Relaxed structures: WTeSe on MoSSe

In the stack, the two sheets are strained by up to about 3% to share a cell.

The stack (Mo13S13Se25Te12W12), relaxed in r2SCAN+rVV10:
75
Lattice="11.7649 0 0 -5.8825 10.1887 0 0 0 24.2179" pbc="T T F"
S 6.788 0.26 7.006
S 3.62 1.044 7.007
S 0.453 1.83 7.008
S 9.051 2.613 7.007
S 5.882 3.396 7.008
S 2.714 4.181 7.006
S -0.452 4.964 7.006
S 8.146 5.748 7.006
S 4.977 6.532 7.007
S 1.81 7.315 7.006
S -1.358 8.099 7.006
S -4.524 8.882 7.008
S 4.071 9.665 7.008
Mo 0 0 8.523
Mo 8.597 0.783 8.523
Mo 5.43 1.568 8.523
Mo 2.263 2.352 8.522
Mo -0.904 3.134 8.521
Mo 7.693 3.918 8.523
Mo 4.526 4.704 8.522
Mo 1.358 5.487 8.52
Mo -1.811 6.269 8.521
Mo 6.788 7.054 8.523
Mo 3.62 7.838 8.522
Mo 0.451 8.622 8.521
Mo -2.716 9.405 8.523
Se 6.785 0.262 10.211
Se 3.621 1.046 10.211
Se 0.456 1.83 10.208
Se 9.051 2.611 10.21
Se 5.883 3.397 10.212
Se 2.717 4.183 10.205
Se -0.451 4.962 10.201
Se 8.145 5.744 10.209
Se 4.976 6.533 10.209
Se 1.806 7.317 10.203
Se -1.36 8.096 10.205
Se -4.525 8.882 10.211
Se 4.07 9.667 10.211
Se 2.271 0.171 13.735
Se 8.154 0.171 13.736
Se -0.674 1.869 13.737
Se 5.213 1.867 13.734
Se 2.269 3.563 13.741
Se 8.151 3.567 13.736
Se -0.672 5.266 13.744
Se 5.212 5.261 13.736
Se -3.611 6.965 13.737
Se 2.274 6.96 13.742
Se -0.666 8.663 13.739
Se 5.213 8.659 13.735
W 0.31 0.17 15.359
W 6.193 0.171 15.361
W 3.252 1.867 15.361
W 9.134 1.869 15.361
W 0.309 3.566 15.361
W 6.192 3.566 15.36
W -2.633 5.265 15.361
W 3.252 5.263 15.361
W 0.311 6.963 15.362
W 6.193 6.962 15.36
W -2.631 8.661 15.36
W 3.252 8.661 15.36
Te 2.271 0.17 17.227
Te 8.153 0.17 17.227
Te -0.67 1.868 17.228
Te 5.212 1.868 17.228
Te 2.271 3.566 17.228
Te 8.153 3.566 17.227
Te -0.67 5.264 17.228
Te 5.212 5.264 17.227
Te -3.611 6.962 17.228
Te 2.271 6.962 17.228
Te -0.67 8.66 17.228
Te 5.212 8.661 17.227
